Relaxed structures from a DFT study of these cases:
- (1-ethyl-1,4-cyclohexadiene)(ethylbenzene)ruthenium adsorbed on a full inhibitor layer of bis(dimethylamino)dimethylsilane (bound by SiMe2(NMe2)2 → SiC6H17N2* + ½ H2; 1.9 per nm²) on bare Ru(0001)
- the reaction [C6H17N2Si]* + Ru(PhEt)(Et-chd) → [C6H17N2Si]Ru(PhEt)* + Et-chd (Ru(PhEt)(Et-chd) = (1-ethyl-1,4-cyclohexadiene)(ethylbenzene)ruthenium) at a full inhibitor layer of bis(dimethylamino)dimethylsilane (bound by SiMe2(NMe2)2 → SiC6H17N2* + ½ H2; 1.9 per nm²) on bare Ru(0001)
- the reaction Ru(PhEt)(Et-chd) → Ru(PhEt)* + Et-chd* (Ru(PhEt)(Et-chd) = (1-ethyl-1,4-cyclohexadiene)(ethylbenzene)ruthenium) at a full inhibitor layer of bis(dimethylamino)dimethylsilane (bound by SiMe2(NMe2)2 → SiC6H17N2* + ½ H2; 1.9 per nm²) on bare Ru(0001)
- (1-ethyl-1,4-cyclohexadiene)(ethylbenzene)ruthenium adsorbed on a full inhibitor layer of bis(dimethylamino)dimethylsilane (bound by SiMe2(NMe2)2 → SiC6H17N2* + ½ H2; 1.9 per nm²), less one molecule per cell, on bare Ru(0001)
- the reaction Ru(PhEt)(Et-chd) → Ru(PhEt)* + Et-chd* (Ru(PhEt)(Et-chd) = (1-ethyl-1,4-cyclohexadiene)(ethylbenzene)ruthenium) at a full inhibitor layer of bis(dimethylamino)dimethylsilane (bound by SiMe2(NMe2)2 → SiC6H17N2* + ½ H2; 1.9 per nm²), less one molecule per cell, on bare Ru(0001)

They can include metastable forms and reference structures, such as a clean host or a free molecule. Learned potentials proposed many of the starting structures, and made any amorphous part.

A slab (C28H56N4Ru101Si2), relaxed in r2SCAN+rVV10 with the first 50 atoms held:
191
Lattice="13.485 0 0 -6.7425 11.6784 0 0 0 27.5" pbc="T T F"
Ru 0 1.557 6
Ru 2.697 1.557 6
Ru 5.394 1.557 6
Ru 8.091 1.557 6
Ru 10.788 1.557 6
Ru -1.349 3.893 6
Ru 1.348 3.893 6
Ru 4.045 3.893 6
Ru 6.742 3.893 6
Ru 9.439 3.893 6
Ru -2.697 6.229 6
Ru 0 6.229 6
Ru 2.697 6.229 6
Ru 5.394 6.229 6
Ru 8.091 6.229 6
Ru -4.046 8.564 6
Ru -1.349 8.564 6
Ru 1.348 8.564 6
Ru 4.045 8.564 6
Ru 6.742 8.564 6
Ru -5.394 10.9 6
Ru -2.697 10.9 6
Ru 0 10.9 6
Ru 2.697 10.9 6
Ru 5.394 10.9 6
Ru 1.348 0.779 8.126
Ru 4.045 0.779 8.126
Ru 6.742 0.779 8.126
Ru 9.439 0.779 8.126
Ru 12.136 0.779 8.126
Ru 0 3.114 8.126
Ru 2.697 3.114 8.126
Ru 5.394 3.114 8.126
Ru 8.091 3.114 8.126
Ru 10.788 3.114 8.126
Ru -1.349 5.45 8.126
Ru 1.348 5.45 8.126
Ru 4.045 5.45 8.126
Ru 6.742 5.45 8.126
Ru 9.439 5.45 8.126
Ru -2.697 7.786 8.126
Ru 0 7.786 8.126
Ru 2.697 7.786 8.126
Ru 5.394 7.786 8.126
Ru 8.091 7.786 8.126
Ru -4.046 10.121 8.126
Ru -1.349 10.121 8.126
Ru 1.348 10.121 8.126
Ru 4.045 10.121 8.126
Ru 6.742 10.121 8.126
Ru -2.689 6.222 10.244
Ru -0.001 6.231 10.247
Ru 8.092 6.223 10.249
Ru -4.047 8.576 10.241
Ru -1.351 8.565 10.227
Ru 6.744 8.571 10.25
Ru -5.398 10.908 10.216
Ru -2.721 10.91 10.222
Ru 2.702 10.904 10.227
Ru 8.091 1.55 10.25
Ru -0.007 1.563 10.265
Ru 2.693 1.557 10.25
Ru 5.4 1.565 10.262
Ru 10.802 1.561 10.263
Ru -1.347 3.876 10.258
Ru 1.348 3.895 10.251
Ru 4.061 3.895 10.272
Ru 6.729 3.9 10.274
Ru 9.443 3.885 10.253
Ru 2.704 6.225 10.26
Ru 5.397 6.215 10.251
Ru 1.345 8.565 10.265
Ru 4.038 8.573 10.255
Ru 0.012 10.909 10.25
Ru 5.393 10.904 10.251
Ru 6.77 0.739 12.31
Ru 9.413 0.75 12.28
Ru 1.403 0.76 12.274
Ru 4.025 0.783 12.282
Ru 2.696 3.101 12.279
Ru 8.101 3.105 12.271
Ru 9.45 5.446 12.272
Ru -1.347 5.465 12.278
Ru 1.348 5.49 12.271
Ru -2.707 7.784 12.321
Ru 0.013 7.827 12.347
Ru 2.679 7.806 12.304
Ru 5.387 7.82 12.27
Ru 8.092 7.811 12.262
Ru -1.328 10.118 12.262
Ru 4.035 10.093 12.288
Ru 6.755 10.095 12.273
Ru 12.158 0.734 12.371
Ru 0.023 3.135 12.367
Ru 5.397 3.092 12.395
Ru 10.756 3.112 12.371
Ru 4.03 5.467 12.366
Ru 6.786 5.495 12.38
Ru -3.988 10.121 12.377
Ru 1.337 10.103 12.378
C -2.789 8.188 14.426
C -3.264 9.59 14.404
H 7.613 2.634 14.506
C 10.588 3.018 14.54
C 3.972 5.614 14.527
Ru -0.229 9.758 14.47
N 12.253 0.582 14.627
N -0.005 3.304 14.63
H 2.049 3.569 14.637
H -1.219 5.047 14.568
H 5.829 7.616 14.624
H 0.868 0.204 14.692
N 5.55 3.098 14.713
H 0.531 5.35 14.692
N 6.887 5.754 14.661
H 8.989 5.798 14.693
H 7.594 7.748 14.668
H 4.315 10.53 14.702
H 3.938 1.717 14.757
H 9.714 2.434 14.845
H 3.977 6.673 14.792
H -3.504 7.475 14.848
H 6.581 10.457 14.772
H -2.419 11.566 14.849
H 10.142 0.354 14.87
H 6.575 1.267 14.869
H 3.046 5.214 14.948
H -4.25 9.746 14.872
H 10.456 4.022 14.952
C -0.285 4.697 15.029
H -1.008 7.042 14.996
C 6.736 7.173 15.048
C -1.437 8.037 15.043
C -2.219 10.508 14.966
H 1.56 1.933 15.055
C 6.742 2.33 15.093
C 4.33 11.534 15.147
C 6.678 11.501 15.112
Si 12.117 2.282 15.184
C 1.309 2.98 15.191
H 8.301 4.246 15.154
Si 5.461 4.822 15.207
C 8.167 5.315 15.242
H 3.48 8.656 15.221
C 4.405 2.457 15.413
H 1.651 10.36 15.357
H 2.017 7.828 15.554
H 3.65 3.195 15.669
C 2.723 8.537 16.016
H -0.378 4.792 16.123
H 6.711 7.286 16.142
H 6.97 2.437 16.163
C -1.107 8.782 16.222
C -1.523 10.133 16.167
H 4.38 11.424 16.238
H 6.727 11.502 16.21
H 4.74 1.983 16.341
H 1.369 3.246 16.257
H 8.239 5.605 16.299
C 2.042 9.841 16.255
H 7.399 0.268 16.718
H -1.276 10.836 16.955
H 9.45 1.567 17.129
C -1.178 2.228 17.063
C 5.584 4.786 17.095
H 3.812 6.991 17.148
H 0.378 7.512 17.088
C 3.325 7.955 17.249
H -0.162 1.989 17.386
C -0.464 8.133 17.409
C 1.972 10.457 17.439
H 11.643 1.489 17.513
H -1.443 3.195 17.498
H 6.396 4.151 17.461
H 4.656 4.423 17.542
H 5.757 5.788 17.495
H -1.885 6.49 17.488
C 7.964 0.064 17.629
C 8.826 1.279 17.977
H -0.058 8.89 18.085
H 8.199 2.137 18.232
C -1.48 7.26 18.151
C 3.276 8.552 18.437
H 0.486 11.595 18.432
H -2.32 7.858 18.51
C 2.609 9.87 18.668
H 9.479 1.09 18.831
H -1.02 6.765 19.008
H 3.334 10.584 19.086
H 3.731 8.073 19.3
H 1.849 9.773 19.461

A slab (C28H56N4Ru101Si2), relaxed in r2SCAN+rVV10 with the first 50 atoms held:
191
Lattice="13.485 0 0 -6.7425 11.6784 0 0 0 27.5" pbc="T T F"
Ru 0 1.557 6
Ru 2.697 1.557 6
Ru 5.394 1.557 6
Ru 8.091 1.557 6
Ru 10.788 1.557 6
Ru -1.349 3.893 6
Ru 1.348 3.893 6
Ru 4.045 3.893 6
Ru 6.742 3.893 6
Ru 9.439 3.893 6
Ru -2.697 6.229 6
Ru 0 6.229 6
Ru 2.697 6.229 6
Ru 5.394 6.229 6
Ru 8.091 6.229 6
Ru -4.046 8.564 6
Ru -1.349 8.564 6
Ru 1.348 8.564 6
Ru 4.045 8.564 6
Ru 6.742 8.564 6
Ru -5.394 10.9 6
Ru -2.697 10.9 6
Ru 0 10.9 6
Ru 2.697 10.9 6
Ru 5.394 10.9 6
Ru 1.348 0.779 8.126
Ru 4.045 0.779 8.126
Ru 6.742 0.779 8.126
Ru 9.439 0.779 8.126
Ru 12.136 0.779 8.126
Ru 0 3.114 8.126
Ru 2.697 3.114 8.126
Ru 5.394 3.114 8.126
Ru 8.091 3.114 8.126
Ru 10.788 3.114 8.126
Ru -1.349 5.45 8.126
Ru 1.348 5.45 8.126
Ru 4.045 5.45 8.126
Ru 6.742 5.45 8.126
Ru 9.439 5.45 8.126
Ru -2.697 7.786 8.126
Ru 0 7.786 8.126
Ru 2.697 7.786 8.126
Ru 5.394 7.786 8.126
Ru 8.091 7.786 8.126
Ru -4.046 10.121 8.126
Ru -1.349 10.121 8.126
Ru 1.348 10.121 8.126
Ru 4.045 10.121 8.126
Ru 6.742 10.121 8.126
Ru 8.088 1.55 10.244
Ru 2.69 1.567 10.242
Ru -0.005 6.225 10.246
Ru 2.703 6.219 10.249
Ru 5.401 6.222 10.245
Ru -4.041 8.572 10.233
Ru -1.35 8.568 10.24
Ru -5.396 10.902 10.241
Ru -2.713 10.915 10.201
Ru 0 10.893 10.246
Ru 2.705 10.903 10.223
Ru -0.009 1.563 10.275
Ru 5.404 1.553 10.256
Ru 10.805 1.561 10.252
Ru -1.34 3.875 10.262
Ru 1.344 3.894 10.254
Ru 4.064 3.893 10.26
Ru 6.734 3.906 10.276
Ru 9.447 3.885 10.258
Ru -2.692 6.234 10.258
Ru 8.088 6.225 10.269
Ru 1.346 8.557 10.272
Ru 4.047 8.567 10.25
Ru 6.746 8.565 10.262
Ru 5.395 10.904 10.252
Ru 6.771 0.732 12.298
Ru 1.378 0.77 12.274
Ru 4.022 0.78 12.271
Ru 9.408 0.762 12.265
Ru 2.708 3.085 12.269
Ru 8.099 3.107 12.274
Ru 10.762 3.128 12.347
Ru 4.018 5.439 12.326
Ru 9.434 5.421 12.274
Ru -1.341 5.457 12.279
Ru 1.327 5.509 12.275
Ru 2.702 7.79 12.301
Ru 5.388 7.816 12.282
Ru 8.107 7.801 12.296
Ru 4.013 10.082 12.279
Ru 6.719 10.111 12.28
Ru -4.038 10.165 12.35
Ru -1.392 10.166 12.328
Ru 12.125 0.736 12.381
Ru 0.044 3.116 12.404
Ru 5.415 3.066 12.373
Ru 6.755 5.497 12.397
Ru -2.67 7.751 12.387
Ru 0.058 7.781 12.368
Ru 1.437 10.069 12.365
H 8.736 7.655 14.249
C -3.841 8.299 14.236
Ru -0.351 9.724 14.243
H 7.728 3.233 14.445
C 3.691 5.249 14.435
C 10.571 3.247 14.491
N 5.641 3 14.635
H 2.904 4.514 14.629
H 5.153 7.362 14.576
C -2.605 7.65 14.593
C -4.071 9.684 14.6
H 9.804 0.633 14.687
N 11.945 0.617 14.653
N 0.029 3.114 14.726
H -5.098 10.022 14.67
H 3.805 10.707 14.688
H 5.011 1.014 14.843
H 1.541 1.628 14.784
H 7.18 1.564 14.754
H -0.909 5.016 14.816
H 0.85 5.058 14.848
N 6.572 5.78 14.796
H -2.666 6.587 14.812
H 6.059 10.395 14.849
H 0.478 0.044 14.937
H 9.643 2.803 14.861
H 10.585 4.282 14.856
H 3.338 6.192 14.861
H 6.811 7.884 14.911
H 3.714 2.202 14.979
C 7.01 2.618 15.005
H 8.49 4.891 15.041
C 10.647 0.05 15.079
C 4.746 1.997 15.248
Si 11.973 2.33 15.188
C -0.025 4.51 15.21
Si 5.232 4.657 15.188
C 6.062 7.129 15.151
C 6.226 11.41 15.238
C 1.204 2.489 15.365
H 2.018 3.209 15.38
C -1.582 8.39 15.362
C -3.113 10.354 15.374
H 2.084 8.166 15.452
C 7.824 5.57 15.567
H 8.346 6.519 15.687
H -0.146 6.855 15.741
H -3.356 11.347 15.739
C -1.917 9.743 15.785
H 3.607 8.75 16.013
H 7.207 2.763 16.076
H 10.578 0.008 16.175
H 5.819 7.205 16.221
H 1.79 10.536 16.184
H 4.859 1.972 16.341
H -0.039 4.557 16.308
C -0.751 7.559 16.316
H 6.153 11.38 16.335
H 1.002 2.197 16.404
C 2.596 8.5 16.373
H 7.628 5.183 16.574
H -1.395 10.175 16.639
H 6.863 0.277 16.766
H -0.044 8.215 16.826
H -2.25 6.084 16.93
C 1.921 9.726 16.898
H 3.111 6.459 17.041
C 11.906 2.294 17.077
C 5.145 4.532 17.075
H 8.377 0.916 17.399
H 10.921 1.938 17.389
H 4.175 4.118 17.362
C -1.576 6.822 17.375
C 2.664 7.392 17.369
H -1.478 3.307 17.475
H 5.914 3.897 17.523
H 5.219 5.514 17.547
H -0.835 1.667 17.574
C 7.385 0.557 17.686
H -2.188 7.525 17.946
H 6.843 1.389 18.14
H -0.919 6.296 18.074
C 1.445 9.848 18.14
C 2.195 7.493 18.609
C 0.733 11.066 18.648
H -0.279 10.765 18.957
C 1.543 8.728 19.139
H 2.269 6.645 19.284
H 0.531 8.488 19.503
H 1.22 11.387 19.579
H 2.072 9.081 20.038

A slab (C12H34N4Ru100Si2), relaxed in r2SCAN+rVV10 with the first 50 atoms held:
152
Lattice="13.485 0 0 -6.7425 11.6784 0 0 0 25" pbc="T T F"
Ru 0 1.557 6
Ru 2.697 1.557 6
Ru 5.394 1.557 6
Ru 8.091 1.557 6
Ru 10.788 1.557 6
Ru -1.349 3.893 6
Ru 1.348 3.893 6
Ru 4.045 3.893 6
Ru 6.742 3.893 6
Ru 9.439 3.893 6
Ru -2.697 6.229 6
Ru 0 6.229 6
Ru 2.697 6.229 6
Ru 5.394 6.229 6
Ru 8.091 6.229 6
Ru -4.046 8.564 6
Ru -1.349 8.564 6
Ru 1.348 8.564 6
Ru 4.045 8.564 6
Ru 6.742 8.564 6
Ru -5.394 10.9 6
Ru -2.697 10.9 6
Ru 0 10.9 6
Ru 2.697 10.9 6
Ru 5.394 10.9 6
Ru 1.348 0.779 8.126
Ru 4.045 0.779 8.126
Ru 6.742 0.779 8.126
Ru 9.439 0.779 8.126
Ru 12.136 0.779 8.126
Ru 0 3.114 8.126
Ru 2.697 3.114 8.126
Ru 5.394 3.114 8.126
Ru 8.091 3.114 8.126
Ru 10.788 3.114 8.126
Ru -1.349 5.45 8.126
Ru 1.348 5.45 8.126
Ru 4.045 5.45 8.126
Ru 6.742 5.45 8.126
Ru 9.439 5.45 8.126
Ru -2.697 7.786 8.126
Ru 0 7.786 8.126
Ru 2.697 7.786 8.126
Ru 5.394 7.786 8.126
Ru 8.091 7.786 8.126
Ru -4.046 10.121 8.126
Ru -1.349 10.121 8.126
Ru 1.348 10.121 8.126
Ru 4.045 10.121 8.126
Ru 6.742 10.121 8.126
Ru 2.691 1.557 10.249
Ru 8.087 1.557 10.238
Ru -4.043 8.566 10.249
Ru -1.348 8.57 10.24
Ru 1.347 8.564 10.249
Ru 6.746 8.568 10.247
Ru -5.394 10.904 10.24
Ru 2.695 10.898 10.244
Ru 5.394 10.904 10.247
Ru -0.01 1.561 10.274
Ru 5.394 1.56 10.251
Ru 10.801 1.559 10.252
Ru -1.342 3.884 10.254
Ru 1.343 3.887 10.256
Ru 4.056 3.89 10.26
Ru 6.73 3.901 10.276
Ru 9.446 3.892 10.251
Ru -2.697 6.229 10.256
Ru -0.004 6.231 10.254
Ru 2.702 6.224 10.255
Ru 5.399 6.22 10.251
Ru 8.088 6.228 10.258
Ru 4.041 8.567 10.254
Ru -2.694 10.902 10.253
Ru -0.004 10.898 10.251
Ru 6.756 0.736 12.286
Ru 1.39 0.765 12.288
Ru 4.033 0.752 12.294
Ru 9.401 0.757 12.266
Ru 2.684 3.088 12.276
Ru 8.102 3.113 12.27
Ru 10.743 3.117 12.345
Ru -1.362 5.487 12.291
Ru 1.34 5.484 12.277
Ru 4.013 5.46 12.34
Ru 9.449 5.478 12.289
Ru -2.691 7.793 12.304
Ru -0.001 7.793 12.299
Ru 2.662 7.804 12.295
Ru 5.385 7.821 12.277
Ru 8.136 7.823 12.283
Ru -4.047 10.129 12.303
Ru -1.35 10.118 12.304
Ru 1.343 10.119 12.305
Ru 4.027 10.089 12.285
Ru 6.761 10.102 12.282
Ru 12.128 0.731 12.379
Ru 0.015 3.128 12.406
Ru 5.398 3.084 12.38
Ru 6.768 5.491 12.384
C 10.435 3.047 14.476
C 3.802 5.489 14.482
H 5.49 7.524 14.503
N 12.063 0.569 14.644
H 7.62 2.815 14.611
N 5.516 3.028 14.647
H -1.303 5.063 14.613
N -0.143 3.267 14.714
N 6.71 5.761 14.664
H 7.243 7.806 14.696
H 4.115 10.507 14.699
H 0.668 0.185 14.796
H 9.937 0.338 14.774
H 4.485 1.198 14.827
H 6.721 1.313 14.827
H 9.556 2.47 14.778
H 2.915 4.937 14.802
H 0.444 5.296 14.803
H 6.38 10.443 14.824
H 3.459 2.629 14.877
H 10.315 4.054 14.884
H 8.765 6.122 14.919
H 3.661 6.509 14.857
C 6.405 7.17 15.004
H 1.434 1.902 15.083
C 6.752 2.375 15.104
C -0.403 4.673 15.106
C 4.112 11.527 15.113
C 4.409 2.224 15.207
Si 11.919 2.28 15.18
H 1.849 3.606 15.208
H 8.291 4.445 15.196
Si 5.314 4.747 15.169
C 6.465 11.481 15.175
C 7.99 5.473 15.345
C 1.081 2.869 15.428
H 6.259 7.294 16.088
H 6.875 2.449 16.195
H -0.533 4.77 16.193
H 4.104 11.451 16.209
H 4.45 2.196 16.305
H 6.469 11.476 16.274
H 7.912 5.676 16.421
H 0.929 2.854 16.516
C 11.885 2.225 17.066
C 5.346 4.712 17.055
H 10.926 1.817 17.395
H 4.432 4.249 17.434
H 5.361 5.732 17.448
H -0.812 1.63 17.531
H -1.537 3.235 17.48
H 6.195 4.181 17.491
